Relaxed point defects in Li2Mg3Ge2Se8 (P-4)

Each is one defect in a periodic cell, named by the atoms that it adds and removes. Nearby atoms may have rearranged, and its site needn't be the most stable one. Unless it was free, the lattice is the bulk crystal's, which may come from another functional.

Se in place of one Mg atom (Ge8Li8Mg11Se33, charge -3, atomic moments summing to 0.6 μB), loosely relaxed in r2SCAN:
60
Lattice="11.4129 0 0 0 11.4129 0 0 0 11.5641" pbc="T T T"
Li 0.094 5.5 0.214
Se 7.208 1.409 1.334
Se 4.177 4.472 1.421
Se 4.247 10.114 1.415
Se 9.867 10.116 1.427
Se 1.57 1.417 1.462
Se 7.25 7.02 1.518
Se 1.444 7.152 1.523
Se 9.948 4.23 1.654
Ge 8.525 0.084 2.844
Mg 5.742 2.92 2.831
Ge 2.882 0.009 2.892
Ge 2.803 5.774 2.884
Mg 5.672 8.568 2.866
Ge 8.625 5.708 2.954
Mg 0.053 2.69 3.13
Mg 11.401 8.791 3.072
Se 7.227 10.043 4.228
Se 4.155 1.505 4.279
Se 4.034 7.192 4.333
Se 9.714 1.335 4.389
Se 1.673 4.333 4.389
Se 7.3 4.328 4.373
Se 9.791 7.183 4.409
Se 1.559 10.3 4.412
Mg 5.725 0.073 5.713
Mg 5.601 5.712 5.72
Mg 0.084 5.809 5.826
Se 10.165 10.419 6.322
Se 1.311 1.734 7.002
Se 7.193 1.642 7.107
Se 4.297 4.028 7.121
Se 6.966 7.361 7.096
Se 4.23 9.871 7.059
Se 10 4.218 7.151
Se 1.674 7.256 7.158
Se 9.864 8.767 8.02
Mg 8.801 11.314 8.305
Mg 2.712 0.132 8.413
Ge 0.046 2.894 8.532
Ge 5.766 2.84 8.571
Mg 2.941 5.634 8.613
Mg 8.607 5.904 8.566
Ge 5.623 8.664 8.564
Ge 0.42 8.067 9.17
Se 4.347 1.515 9.938
Se 10.076 1.526 9.93
Se 7.025 9.993 9.919
Se 7.074 4.253 9.961
Se 1.365 4.188 10.065
Se 4.379 7.289 10.059
Se 1.512 10.096 10.117
Se 9.935 6.812 10.502
Li 5.682 0.041 11.438
Li 8.635 2.941 11.449
Li 0.018 0.087 11.524
Li 2.905 2.851 11.492
Li 5.774 5.754 11.491
Li 8.514 8.581 11.482
Li 2.853 8.645 11.562

Se in place of one Ge atom (Ge7Li8Mg12Se33, charge +2), loosely relaxed in r2SCAN:
60
Lattice="11.4129 0 0 0 11.4129 0 0 0 11.5641" pbc="T T T"
Li 2.867 2.799 0.046
Li 8.427 8.606 0.014
Li 5.658 5.622 0.064
Li 11.226 5.74 0.074
Li 8.356 2.915 0.184
Se 1.579 6.943 1.337
Se 9.788 10.186 1.391
Se 7.214 6.974 1.512
Se 4.226 10.113 1.484
Se 1.478 1.327 1.551
Se 4.206 4.268 1.618
Se 9.851 4.327 1.573
Se 7.039 1.382 1.725
Mg 11.274 8.44 2.648
Ge 2.665 11.184 2.849
Ge 2.846 5.706 2.928
Mg 5.706 8.532 2.935
Ge 8.526 0.011 2.977
Mg 11.379 2.849 3.033
Ge 8.577 5.732 2.987
Mg 5.761 3.051 3.209
Se 1.525 9.653 4.182
Se 1.623 4.314 4.409
Se 4.06 7.137 4.382
Se 9.8 7.2 4.375
Se 7.358 9.931 4.392
Se 9.785 1.374 4.464
Se 3.818 1.118 4.614
Se 7.452 4.372 4.593
Mg 0.113 11.24 5.54
Mg 0.016 5.78 5.755
Mg 5.741 5.844 5.851
Mg 5.793 11.242 5.9
Se 2.144 1.366 6.317
Se 7.085 1.676 7.117
Se 4.266 4.175 7.145
Se 4.363 9.547 7.108
Se 9.997 4.042 7.222
Se 1.392 7.367 7.203
Se 7.26 7.367 7.237
Se 10.072 9.928 7.192
Mg 3.01 11.292 8.372
Mg 8.533 0.066 8.576
Ge 5.652 2.895 8.584
Mg 2.89 5.809 8.623
Se 0.067 2.88 8.696
Mg 8.556 5.746 8.737
Ge 5.789 8.525 8.692
Ge 0.005 8.632 8.653
Se 4.245 1.539 9.918
Se 1.387 10.036 9.968
Se 10.056 1.658 10.149
Se 6.997 4.167 10.058
Se 4.422 7.236 10.136
Se 10.068 7.345 10.124
Se 7.009 10.007 10.079
Se 1.267 4.303 10.176
Li 0.039 0.033 11.537
Li 5.623 0.164 11.534
Li 2.862 8.643 11.5

Se in place of one Ge atom (Ge7Li8Mg12Se33, charge +1, atomic moments summing to 0.6 μB), relaxed in r2SCAN:
60
Lattice="11.4129 0 0 0 11.4129 0 0 0 11.5641" pbc="T T T"
Li 5.692 0.05 0.01
Li 5.71 5.659 0.005
Li 11.368 5.72 0.021
Li 0.034 11.404 0.027
Li 2.924 2.807 0.074
Li 8.486 2.908 0.072
Se 1.549 7.023 1.449
Se 1.512 1.33 1.526
Se 9.899 4.377 1.532
Se 7.206 7.015 1.504
Se 4.205 10.103 1.515
Se 9.856 10.105 1.456
Se 7.166 1.373 1.569
Se 4.238 4.343 1.569
Ge 8.534 -0.001 2.933
Ge 2.859 5.708 2.931
Ge 8.562 5.728 2.948
Mg 11.4 8.56 2.875
Ge 2.832 11.385 2.949
Mg 11.409 2.853 2.981
Mg 5.704 8.556 2.961
Mg 5.702 2.865 3.117
Se 9.764 1.411 4.396
Se 1.63 4.302 4.395
Se 4.052 7.141 4.398
Se 9.768 7.193 4.369
Se 1.623 9.926 4.368
Se 7.344 9.979 4.398
Se 3.986 1.389 4.496
Se 7.41 4.323 4.497
Mg 11.404 5.759 5.714
Mg 11.408 11.368 5.714
Mg 5.709 5.764 5.797
Mg 5.694 11.363 5.795
Se 1.537 1.644 7.004
Se 9.884 4.042 6.986
Se 7.117 1.617 7.142
Se 4.296 4.083 7.139
Se 1.412 7.317 7.174
Se 7.139 7.392 7.165
Se 4.277 9.712 7.15
Se 10.006 9.784 7.16
Se 0.006 2.848 8.6
Ge 5.706 2.851 8.603
Mg 2.908 5.739 8.59
Mg 8.53 5.722 8.558
Ge 0 8.554 8.625
Mg 2.894 11.375 8.563
Mg 8.511 11.367 8.573
Ge 5.708 8.559 8.656
Se 4.359 1.518 10.023
Se 7.051 4.185 10.022
Se 10.072 7.2 10.035
Se 1.329 9.922 10.034
Se 10.021 1.487 10.107
Se 1.403 4.214 10.125
Se 4.387 7.221 10.098
Se 7.023 9.909 10.091
Li 8.536 8.53 11.551
Li 2.865 8.605 11.553

Li in place of one Se atom (Ge8Li9Mg12Se31, charge +1), relaxed in r2SCAN:
60
Lattice="11.4129 0 0 0 11.4129 0 0 0 11.5641" pbc="T T T"
Li 2.915 2.964 0.014
Li 5.646 5.682 0.029
Li 0.065 5.795 0.005
Li 2.802 8.514 0.054
Se 7.277 1.319 1.448
Se 9.896 4.441 1.431
Se 7.209 7.058 1.442
Se 4.16 10.127 1.434
Se 1.518 1.424 1.49
Se 9.945 10.085 1.474
Se 4.208 4.385 1.557
Se 1.598 6.936 1.56
Mg 10.966 2.519 2.651
Ge 2.826 0.005 2.877
Mg 5.786 2.909 2.858
Ge 8.521 5.735 2.885
Mg 0.099 8.519 2.854
Mg 5.552 8.47 2.908
Ge 8.492 11.299 2.892
Ge 2.673 5.412 3.195
Se 4.155 1.413 4.301
Se 9.781 7.187 4.294
Se 7.248 9.903 4.326
Se 9.649 1.329 4.429
Se 7.401 4.303 4.391
Se 4.029 7.09 4.429
Se 1.663 10.015 4.369
Li 2.732 3.143 5.487
Mg 5.787 5.837 5.705
Mg 11.392 11.375 5.731
Mg 5.722 11.371 5.771
Mg 11.152 5.994 6.009
Se 1.411 1.62 7.126
Se 7.103 1.669 7.114
Se 9.988 4.054 7.106
Se 1.454 7.434 7.141
Se 4.297 9.76 7.147
Se 9.977 9.79 7.147
Se 4.342 4.247 7.167
Se 7.195 7.391 7.182
Mg 8.563 0.048 8.573
Ge 5.677 2.841 8.602
Ge 0.032 2.922 8.618
Mg 8.513 5.691 8.614
Mg 2.888 5.843 8.634
Ge 5.751 8.602 8.634
Ge 11.39 8.598 8.636
Mg 2.876 11.365 8.587
Se 4.313 1.544 10.014
Se 10.113 1.572 10.021
Se 6.985 4.182 10.039
Se 1.367 4.255 10.018
Se 10.08 7.21 10.029
Se 4.418 7.299 10.097
Se 1.334 9.897 10.067
Se 7.067 9.967 10.056
Li 0.023 0.043 11.528
Li 5.689 0.059 11.52
Li 8.553 2.891 11.5
Li 8.577 8.586 11.534

Li in place of one Se atom (Ge8Li9Mg12Se31, charge +3), relaxed in r2SCAN:
60
Lattice="11.4129 0 0 0 11.4129 0 0 0 11.5641" pbc="T T T"
Se 9.887 4.456 1.414
Se 1.562 7.004 1.444
Se 7.174 7.073 1.45
Se 7.317 1.285 1.482
Se 1.51 1.469 1.541
Se 4.247 4.27 1.473
Se 9.955 10.099 1.516
Se 4.148 10.158 1.465
Mg 10.776 2.384 2.54
Ge 3.329 6.058 2.517
Ge 2.805 0.034 2.91
Ge 8.533 5.758 2.868
Mg 5.712 8.666 2.886
Mg 5.914 2.837 2.963
Mg 0.104 8.632 2.957
Ge 8.517 11.288 2.974
Se 4.163 1.44 4.309
Se 9.815 7.194 4.252
Se 7.425 4.333 4.394
Se 4.026 7.166 4.396
Se 7.297 9.901 4.436
Se 1.698 10.029 4.435
Se 9.611 1.357 4.49
Li 2.825 2.87 5.788
Mg 5.821 5.776 5.754
Mg 5.692 11.371 5.809
Mg 11.345 11.361 5.752
Mg 10.897 6.095 6.199
Se 7.077 1.678 7.105
Se 1.38 7.432 7.13
Se 4.285 9.694 7.126
Se 1.32 1.565 7.185
Se 9.882 4.02 7.156
Se 4.311 4.244 7.172
Se 7.18 7.349 7.201
Se 9.944 9.776 7.173
Mg 8.527 0.055 8.585
Ge 5.649 2.809 8.601
Ge 11.372 2.911 8.64
Mg 2.825 5.853 8.6
Ge 5.745 8.583 8.646
Mg 2.85 11.325 8.563
Mg 8.465 5.668 8.704
Ge 11.368 8.61 8.661
Se 4.282 1.506 9.999
Se 1.343 4.251 9.979
Se 10.085 1.551 10.061
Se 6.938 4.127 10.07
Se 10.057 7.23 10.063
Se 4.379 7.272 10.076
Se 1.294 9.935 10.07
Se 7.03 9.963 10.058
Li 2.77 2.871 11.439
Li 5.685 0.076 11.519
Li 8.536 2.889 11.493
Li 0.006 5.701 11.451
Li 5.712 5.727 11.486
Li 8.562 8.622 11.547
Li 2.859 8.651 11.486
Li 0.037 0.064 11.551

Li in place of one Se atom (Ge8Li9Mg12Se31, charge -1), loosely relaxed in r2SCAN:
60
Lattice="11.4129 0 0 0 11.4129 0 0 0 11.5641" pbc="T T T"
Li 2.869 2.871 0.016
Li 8.627 2.892 0.01
Li 11.373 5.793 0.012
Li 0.08 0.077 0.055
Se 4.343 4.367 1.31
Se 7.279 1.309 1.425
Se 1.557 7.026 1.443
Se 7.242 7.116 1.481
Se 9.98 10.07 1.513
Se 4.098 10.192 1.474
Se 9.944 4.403 1.556
Se 1.411 1.565 1.67
Mg 5.798 2.942 2.788
Ge 2.78 0.107 2.923
Ge 2.717 5.371 2.932
Ge 8.573 5.781 2.924
Mg 0.101 8.49 2.931
Mg 5.531 8.499 2.911
Ge 8.563 11.375 2.903
Mg 11.406 3.13 3.308
Se 4.141 1.515 4.324
Se 3.98 7.06 4.346
Se 7.246 9.952 4.293
Se 9.69 1.418 4.416
Se 7.345 4.341 4.367
Se 9.851 7.11 4.419
Se 1.661 10.056 4.412
Li 2.542 3.203 5.504
Mg 0.066 5.429 5.609
Mg 11.339 -0.001 5.739
Mg 5.681 5.813 5.694
Mg 5.712 11.403 5.737
Se 7.077 1.66 7.107
Se 1.31 7.241 7.071
Se 4.283 9.749 7.092
Se 9.917 9.803 7.109
Se 1.377 1.585 7.186
Se 9.938 4.039 7.193
Se 4.238 4.242 7.167
Se 7.14 7.346 7.158
Mg 8.55 0.061 8.554
Ge 5.648 2.85 8.62
Mg 8.53 5.693 8.606
Mg 2.784 5.821 8.627
Ge 11.344 8.536 8.564
Ge 5.72 8.587 8.599
Mg 2.851 11.331 8.563
Ge 11.384 2.899 8.652
Se 4.271 1.481 10.008
Se 10.005 7.22 10.04
Se 1.292 9.908 10
Se 7.03 9.965 10.026
Se 10.097 1.511 10.064
Se 1.316 4.224 10.071
Se 7.049 4.162 10.051
Se 4.376 7.298 10.063
Li 5.659 0.051 11.528
Li 5.786 5.764 11.495
Li 8.582 8.639 11.544
Li 2.774 8.612 11.551

Li in place of one Se atom (Ge8Li9Mg12Se31, charge -3), loosely relaxed in r2SCAN:
60
Lattice="11.4129 0 0 0 11.4129 0 0 0 11.5641" pbc="T T T"
Li 5.625 5.79 0.024
Li 5.621 0.121 0.079
Li 11.392 5.237 0.132
Li 8.472 8.5 0.057
Li 2.809 8.779 0.085
Li 9.107 3.021 0.228
Li 2.438 0.65 0.549
Se 0.282 2.731 0.938
Se 1.48 6.952 1.449
Se 7.376 1.458 1.471
Se 4.122 4.26 1.513
Se 7.01 7.176 1.535
Se 9.998 10.163 1.465
Se 4.082 10.29 1.693
Ge 8.639 5.583 2.552
Ge 8.618 0.024 2.922
Ge 2.843 5.682 2.937
Mg 5.727 2.825 3.031
Mg 0.02 8.546 2.983
Mg 5.63 8.67 2.99
Ge 2.573 0.205 3.176
Mg 0.586 2.317 3.303
Se 9.709 7.139 4.215
Se 7.319 4.331 4.3
Se 4.049 7.131 4.391
Se 7.342 10.059 4.392
Se 9.87 1.34 4.458
Se 1.67 4.347 4.512
Se 4.137 1.462 4.56
Se 1.63 9.87 4.565
Mg 5.742 5.684 5.711
Mg 11.313 5.864 5.702
Mg 5.71 0.015 5.858
Mg 11.271 11.126 5.938
Se 9.839 4.14 6.927
Se 1.309 1.594 6.999
Se 1.242 7.472 7.116
Se 4.335 4.149 7.203
Se 7.034 7.359 7.217
Se 4.236 9.818 7.218
Se 7.007 1.668 7.266
Se 9.814 9.65 7.335
Mg 2.824 5.917 8.292
Ge 11.287 2.93 8.365
Mg 8.413 11.361 8.531
Mg 2.786 0.126 8.606
Mg 8.504 5.677 8.6
Ge 5.625 8.578 8.704
Ge 5.675 2.963 8.824
Ge 11.315 8.493 9.039
Se 1.229 4.41 9.595
Se 9.852 1.667 9.744
Se 4.195 7.274 10.067
Se 6.933 9.939 10.145
Se 4.127 1.617 10.189
Se 7.124 4.267 10.226
Se 9.811 6.81 10.38
Se 1.466 10.468 10.409
Li 2.48 3.321 11.378
Li 11.114 0.48 11.484

Li in place of one Se atom (Ge8Li9Mg12Se31, charge +2, atomic moments summing to 0.6 μB), loosely relaxed in r2SCAN:
60
Lattice="11.4129 0 0 0 11.4129 0 0 0 11.5641" pbc="T T T"
Se 4.303 4.338 1.443
Se 9.903 4.442 1.418
Se 1.603 7.019 1.449
Se 7.216 7.076 1.434
Se 4.174 10.154 1.445
Se 7.32 1.294 1.474
Se 1.515 1.451 1.51
Se 9.969 10.1 1.51
Mg 10.782 2.352 2.519
Ge 2.82 0.022 2.88
Mg 5.852 2.882 2.884
Ge 2.959 5.678 2.864
Ge 8.536 5.743 2.867
Mg 5.628 8.544 2.88
Mg 0.12 8.555 2.896
Ge 8.498 11.269 2.95
Se 4.18 1.422 4.284
Se 9.8 7.189 4.268
Se 7.417 4.318 4.383
Se 4.057 7.137 4.407
Se 7.256 9.883 4.385
Se 1.69 10.023 4.393
Se 9.613 1.323 4.475
Li 2.795 2.942 5.701
Mg 5.809 5.815 5.717
Mg 11.367 11.354 5.733
Mg 5.704 11.367 5.788
Mg 10.954 6.088 6.182
Se 7.086 1.671 7.114
Se 9.918 4.023 7.149
Se 1.416 7.431 7.149
Se 4.285 9.724 7.133
Se 1.34 1.562 7.189
Se 4.339 4.261 7.181
Se 7.199 7.364 7.196
Se 9.956 9.779 7.16
Mg 8.543 0.048 8.583
Ge 5.66 2.823 8.606
Mg 2.855 5.844 8.631
Ge 5.754 8.599 8.63
Mg 2.863 11.329 8.584
Ge 11.4 2.917 8.652
Mg 8.476 5.67 8.677
Ge 11.375 8.607 8.654
Se 4.297 1.515 10.001
Se 1.358 4.246 10.017
Se 10.073 7.213 10.046
Se 10.09 1.556 10.061
Se 6.958 4.144 10.067
Se 4.408 7.293 10.074
Se 1.315 9.905 10.079
Se 7.054 9.96 10.062
Li 0.043 0.048 11.536
Li 5.702 0.08 11.518
Li 2.869 2.921 11.517
Li 8.541 2.896 11.5
Li 0.049 5.757 11.52
Li 5.717 5.752 11.511
Li 2.875 8.609 11.531
Li 8.595 8.614 11.541

Li in place of one Ge atom (Ge7Li9Mg12Se32, charge -3), relaxed in r2SCAN:
60
Lattice="11.4129 0 0 0 11.4129 0 0 0 11.5641" pbc="T T T"
Se 1.508 1.337 1.483
Se 7.205 1.318 1.523
Se 4.214 4.384 1.526
Se 9.909 4.365 1.481
Se 7.217 7.047 1.456
Se 1.533 7.074 1.526
Se 9.887 10.041 1.535
Se 4.201 10.072 1.474
Mg 5.707 2.848 2.95
Ge 2.849 5.709 2.946
Ge 8.566 5.701 2.9
Mg 5.712 8.556 2.941
Ge 2.836 11.411 2.909
Mg 11.411 2.852 2.994
Mg 0.005 8.558 2.97
Ge 8.558 11.406 2.951
Se 4.078 1.416 4.354
Se 9.773 1.392 4.427
Se 1.617 4.332 4.421
Se 7.314 4.298 4.351
Se 4.104 7.127 4.404
Se 9.751 7.159 4.354
Se 1.641 9.973 4.365
Se 7.29 10.003 4.411
Mg 5.655 0.015 5.827
Mg 5.738 5.701 5.819
Mg 0.095 0.028 5.873
Mg 11.306 5.705 5.86
Se 9.908 4.107 7.036
Se 1.513 1.591 7.061
Se 7.114 1.616 7.18
Se 4.298 4.08 7.17
Se 1.424 7.349 7.163
Se 7.138 7.335 7.195
Se 4.26 9.785 7.2
Se 9.988 9.761 7.151
Mg 2.744 0.093 8.547
Mg 8.658 5.608 8.519
Ge 5.705 2.85 8.642
Li 11.407 2.856 8.644
Ge 5.7 8.558 8.629
Ge 11.41 8.557 8.628
Mg 8.646 0.056 8.689
Mg 2.758 5.636 8.688
Se 4.365 7.217 10.041
Se 7.041 9.892 10.043
Se 4.372 1.514 10.078
Se 7.044 4.194 10.065
Se 10.069 7.223 10.061
Se 1.331 9.883 10.074
Se 10.009 1.429 10.159
Se 1.401 4.264 10.163
Li 5.727 0.004 11.534
Li 11.317 0.006 11.533
Li 8.575 2.756 11.515
Li 2.832 2.95 11.525
Li 0.089 5.706 11.523
Li 5.682 5.702 11.527
Li 2.852 8.544 11.532
Li 8.564 8.582 11.529

Li in place of one Ge atom (Ge7Li9Mg12Se32, charge -2, atomic moments summing to 0.6 μB), relaxed in r2SCAN:
60
Lattice="11.4129 0 0 0 11.4129 0 0 0 11.5641" pbc="T T T"
Se 1.505 1.322 1.48
Se 7.211 1.338 1.527
Se 4.203 4.361 1.524
Se 9.909 4.374 1.485
Se 7.203 7.036 1.464
Se 1.541 7.079 1.533
Se 9.874 10.04 1.538
Se 4.217 10.078 1.472
Ge 2.855 5.706 2.943
Ge 8.559 5.705 2.901
Mg 5.709 8.555 2.95
Ge 2.849 11.407 2.901
Ge 8.547 11.406 2.949
Mg -0.001 2.848 2.971
Mg 5.707 2.844 2.981
Mg 0.003 8.562 2.968
Se 4.054 1.417 4.381
Se 9.79 1.383 4.413
Se 1.608 4.325 4.408
Se 7.343 4.295 4.389
Se 4.099 7.117 4.409
Se 9.732 7.174 4.353
Se 1.667 9.958 4.357
Se 7.295 10.004 4.415
Mg 5.669 0.018 5.821
Mg 5.722 5.696 5.82
Mg 11.327 5.746 5.794
Mg 0.087 11.393 5.807
Se 1.454 1.557 7.102
Se 9.967 4.145 7.084
Se 9.991 9.755 7.135
Se 7.125 1.633 7.175
Se 4.281 4.064 7.169
Se 7.131 7.342 7.18
Se 1.424 7.351 7.151
Se 4.269 9.777 7.184
Mg 8.62 5.655 8.548
Mg 2.773 0.046 8.564
Ge 5.704 2.851 8.642
Ge 5.704 8.561 8.63
Ge 11.411 8.558 8.62
Mg 8.644 0.035 8.653
Li 0.005 2.838 8.71
Mg 2.78 5.671 8.655
Se 4.378 7.214 10.046
Se 7.038 9.908 10.037
Se 10.041 1.392 10.138
Se 4.355 1.524 10.07
Se 7.054 4.181 10.064
Se 10.062 7.238 10.056
Se 1.333 9.873 10.072
Se 1.364 4.339 10.153
Li 5.725 0.022 11.535
Li 8.606 2.757 11.513
Li 2.793 2.935 11.513
Li 5.685 5.683 11.533
Li 2.863 8.546 11.537
Li 8.546 8.583 11.534
Li 0.056 5.758 11.561
Li 11.325 11.381 11.555

Mg in place of one Se atom (Ge8Li8Mg13Se31, charge +2), relaxed in r2SCAN:
60
Lattice="11.4129 0 0 0 11.4129 0 0 0 11.5641" pbc="T T T"
Li 2.875 2.989 0.028
Li 5.635 5.696 0.022
Li 0.082 5.766 0.035
Li 2.742 8.441 0.109
Se 7.339 1.268 1.429
Se 9.835 4.446 1.388
Se 7.189 7.072 1.423
Se 4.086 10.155 1.416
Se 1.464 1.499 1.55
Se 9.992 10.051 1.507
Se 4.259 4.346 1.578
Se 1.603 6.791 1.727
Mg 10.744 2.429 2.572
Mg 5.889 2.879 2.83
Ge 2.748 0.008 2.867
Ge 8.501 5.751 2.868
Mg 0.109 8.482 2.935
Mg 5.526 8.494 2.852
Ge 8.5 11.232 2.913
Ge 2.844 5.351 3.279
Se 4.19 1.4 4.264
Se 9.707 7.226 4.3
Se 7.194 9.872 4.314
Se 7.412 4.306 4.386
Se 4.065 7.11 4.44
Se 1.683 10.007 4.41
Se 9.572 1.302 4.467
Mg 2.804 3.276 5.335
Mg 5.868 5.893 5.702
Mg 11.385 11.395 5.705
Mg 5.731 11.348 5.801
Mg 11.02 6.069 6.065
Se 1.415 1.709 7.04
Se 7.095 1.685 7.091
Se 9.929 4.069 7.108
Se 4.359 4.305 7.141
Se 1.413 7.464 7.096
Se 7.215 7.416 7.234
Se 4.297 9.741 7.151
Se 9.998 9.838 7.168
Mg 2.872 11.37 8.547
Mg 8.555 0.075 8.581
Ge 5.658 2.803 8.594
Ge 0.032 3.007 8.594
Mg 2.859 5.916 8.595
Ge 11.393 8.614 8.648
Mg 8.508 5.71 8.673
Ge 5.75 8.619 8.671
Se 4.258 1.556 10.002
Se 10.178 1.584 9.981
Se 6.928 4.177 10.02
Se 1.393 4.302 9.992
Se 10.108 7.224 10.059
Se 4.396 7.301 10.102
Se 1.358 9.908 10.058
Se 7.054 10.004 10.076
Li 8.538 2.879 11.421
Li 0.052 0.045 11.534
Li 5.654 0.084 11.521
Li 8.583 8.608 11.537

Mg in place of one Se atom (Ge8Li8Mg13Se31, charge +4), relaxed in r2SCAN:
60
Lattice="11.4129 0 0 0 11.4129 0 0 0 11.5641" pbc="T T T"
Se 7.35 1.25 1.295
Se 7.041 7.039 1.329
Se 9.913 9.856 1.271
Se 1.564 6.937 1.411
Se 4.155 10.054 1.446
Se 4.08 4.108 1.49
Se 9.9 4.414 1.566
Mg 5.889 2.763 2.735
Ge 8.488 5.858 2.718
Ge 8.638 11.255 2.688
Ge 2.866 5.621 2.843
Mg 11.371 8.393 2.806
Mg 5.73 8.491 2.958
Ge 3.066 10.94 3.233
Se 10.429 1.045 3.681
Mg 10.024 3.481 4.002
Se 7.414 4.268 4.226
Se 4.241 1.273 4.297
Se 1.331 4.361 4.251
Se 9.656 7.188 4.324
Se 7.422 9.98 4.275
Se 4.066 7.004 4.351
Se 1.644 9.715 4.512
Mg 2.76 2.875 5.707
Mg 5.826 5.704 5.69
Mg 11.285 11.267 5.731
Mg 11.383 5.953 5.797
Mg 5.906 11.288 5.857
Se 10.005 4.06 6.914
Se 7.171 1.694 7.084
Se 7.175 7.36 7.051
Se 1.414 7.562 7.068
Se 4.343 9.698 7.057
Se 1.339 1.398 7.185
Se 4.362 4.195 7.184
Se 9.855 9.771 7.157
Ge 11.379 2.903 8.501
Mg 8.518 5.686 8.474
Mg 2.825 5.919 8.498
Mg 8.523 0.044 8.612
Ge 5.744 2.781 8.621
Ge 5.753 8.514 8.566
Ge 11.333 8.613 8.609
Mg 2.939 11.213 8.591
Se 1.295 4.3 9.82
Se 10.079 7.133 9.942
Se 4.33 1.481 9.983
Se 10.058 1.65 9.966
Se 6.994 4.21 9.986
Se 4.383 7.24 10.015
Se 7.01 9.897 10
Se 1.281 9.913 10.059
Li 2.792 2.984 11.246
Li 8.483 8.436 11.367
Li 11.21 11.394 11.399
Li 5.711 0.008 11.481
Li 8.598 2.99 11.523
Li 5.517 5.561 11.519
Li 11.382 5.654 11.516
Li 2.791 8.5 11.476

Mg in place of one Se atom (Ge8Li8Mg13Se31, charge -2), relaxed in r2SCAN:
60
Lattice="11.4129 0 0 0 11.4129 0 0 0 11.5641" pbc="T T T"
Li 5.802 5.77 0.017
Li 5.331 0.184 0.112
Li 2.915 8.586 0.131
Mg 0.65 0.821 0.192
Li 8.991 2.942 0.167
Li 2.291 3.382 0.176
Li 11.317 5.42 0.199
Li 8.429 8.712 0.175
Se 11.36 3.071 1.207
Se 10.2 10.359 1.408
Se 7.34 1.462 1.467
Se 4.175 4.383 1.544
Se 1.509 6.97 1.522
Se 7.113 7.233 1.543
Se 4.159 10.062 1.692
Ge 8.745 5.65 2.582
Ge 2.615 0.125 2.872
Ge 8.686 0.158 2.916
Mg 5.752 2.911 3.039
Ge 2.927 5.752 3.016
Mg 0.08 8.585 3.002
Mg 5.738 8.659 3.084
Mg 0.739 2.369 3.404
Se 7.415 4.384 4.297
Se 9.782 7.21 4.284
Se 4.092 1.441 4.376
Se 7.49 10.124 4.388
Se 9.968 1.412 4.489
Se 4.131 7.169 4.503
Se 1.682 9.915 4.498
Se 1.804 4.391 4.608
Mg 11.35 5.81 5.67
Mg 5.781 0.158 5.766
Mg 5.823 5.673 5.786
Mg 0 11.205 5.879
Se 7.179 1.827 7.043
Se 1.447 1.623 7.061
Se 9.937 4.155 7.064
Se 1.421 7.407 7.111
Se 7.156 7.442 7.214
Se 4.485 4.126 7.27
Se 4.35 9.981 7.277
Se 9.957 9.736 7.392
Mg 8.389 0.176 8.401
Ge 0.041 2.963 8.441
Mg 3.026 5.806 8.416
Mg 2.762 0.09 8.732
Mg 8.511 5.714 8.668
Ge 0.012 8.367 8.723
Ge 5.756 8.68 8.693
Ge 5.708 2.7 8.926
Se 1.259 4.496 9.749
Se 10.144 1.5 9.868
Se 4.397 7.314 10.064
Se 1.284 9.826 10.131
Se 7.022 10.162 10.125
Se 9.983 7.209 10.232
Li 10.185 10.307 10.227
Se 7.283 4.217 10.253
Se 3.084 1.209 10.919

Mg in place of one Se atom (Ge8Li8Mg13Se31, charge +3, atomic moments summing to 0.6 μB), relaxed in r2SCAN:
60
Lattice="11.4129 0 0 0 11.4129 0 0 0 11.5641" pbc="T T T"
Se 7.325 1.255 1.311
Se 9.911 9.87 1.292
Se 1.558 6.932 1.398
Se 7.023 7.085 1.392
Se 4.172 10.06 1.432
Se 4.113 4.14 1.482
Se 9.87 4.419 1.581
Ge 8.476 5.878 2.744
Ge 8.618 11.266 2.704
Mg 5.843 2.734 2.797
Ge 2.862 5.623 2.836
Mg 0.015 8.45 2.843
Ge 2.742 11.263 2.879
Mg 5.637 8.585 2.967
Se 10.377 1.061 3.738
Mg 10.009 3.502 4.03
Se 1.343 4.341 4.249
Se 7.404 4.28 4.243
Se 4.247 1.263 4.271
Se 9.696 7.184 4.329
Se 7.424 9.974 4.294
Se 4.038 7.005 4.361
Se 1.713 9.753 4.396
Mg 2.82 2.836 5.66
Mg 5.798 5.707 5.691
Mg 11.368 11.152 5.666
Mg 0.014 5.949 5.798
Mg 5.848 11.318 5.795
Se 10.027 4.067 6.927
Se 7.173 7.344 7.049
Se 4.341 9.692 7.049
Se 1.347 1.38 7.149
Se 7.171 1.672 7.08
Se 1.44 7.527 7.117
Se 4.352 4.189 7.201
Se 9.896 9.752 7.168
Ge 11.396 2.863 8.492
Mg 8.526 5.684 8.478
Mg 2.813 5.881 8.547
Mg 8.532 0.019 8.587
Ge 5.75 2.767 8.613
Ge 5.752 8.513 8.557
Ge 11.351 8.586 8.633
Mg 2.932 11.204 8.585
Se 1.291 4.244 9.859
Se 4.349 1.459 9.98
Se 10.06 1.62 9.96
Se 7.007 4.194 9.984
Se 10.068 7.124 9.972
Se 4.395 7.229 10.013
Se 7.025 9.888 9.986
Se 1.298 9.894 10.08
Li 2.839 2.96 11.272
Li 8.475 8.441 11.399
Li 11.24 11.395 11.427
Li 8.594 2.967 11.533
Li 5.568 5.594 11.529
Li 11.373 5.635 11.533
Li 2.862 8.527 11.517
Li 5.692 11.36 11.504
